Relaxed crystal structures

Mg2ZrTl (P4/mmm), relaxed in r2SCAN:
{"group": "P4/mmm", "cell": {"a": 4.387, "c": 4.488}, "sites": [["Mg", "2e", 0, 0.5, 0.5], ["Zr", "1a", 0, 0, 0], ["Tl", "1c", 0.5, 0.5, 0]]}

MgZr2In5 (Pbam), relaxed in r2SCAN:
{"group": "Pbam", "cell": {"a": 6.266, "b": 12.534, "c": 4.447}, "sites": [["Mg", "2a", 0, 0, 0], ["Zr", "4h", 0.2345, 0.3699, 0.5], ["In", "2c", 0, 0.5, 0], ["In", "4g", 0.0093, 0.7543, 0], ["In", "4h", 0.235, 0.1186, 0.5]]}

MgZr2In5 (P4/mmm), relaxed in r2SCAN:
{"group": "P4/mmm", "cell": {"a": 4.467, "c": 8.764}, "sites": [["Zr", "1a", 0, 0, 0], ["Zr", "1b", 0, 0, 0.5], ["Mg", "1c", 0.5, 0.5, 0], ["In", "1d", 0.5, 0.5, 0.5], ["In", "4i", 0, 0.5, 0.2425]]}

MgZr3Zn4 (Im-3m), relaxed in r2SCAN:
{"group": "Im-3m", "cell": {"a": 6.628}, "sites": [["Mg", "2a", 0, 0, 0], ["Zr", "6b", 0, 0.5, 0.5], ["Zn", "8c", 0.25, 0.25, 0.25]]}

Mg4Zr (I4/mmm), relaxed in r2SCAN:
{"group": "I4/mmm", "cell": {"a": 3.198, "c": 21.797}, "sites": [["Mg", "4e", 0, 0, 0.2008], ["Mg", "4e", 0, 0, 0.3987], ["Zr", "2a", 0, 0, 0]]}

Mg4Zr (C2/m), relaxed in r2SCAN:
{"group": "C2/m", "cell": {"a": 11.225, "b": 3.304, "c": 12.076, "beta": 90.18}, "sites": [["Zr", "4i", 0.3606, 0, 0.5272], ["Mg", "4i", 0.1604, 0, 0.929], ["Mg", "4i", 0.5631, 0, 0.1294], ["Mg", "4i", 0.76, 0, 0.7264], ["Mg", "4i", 0.9599, 0, 0.3239]]}

MgZrAl2 (P4/mmm), relaxed in r2SCAN:
{"group": "P4/mmm", "cell": {"a": 4.223, "c": 4.105}, "sites": [["Mg", "1a", 0, 0, 0], ["Zr", "1c", 0.5, 0.5, 0], ["Al", "2e", 0, 0.5, 0.5]]}
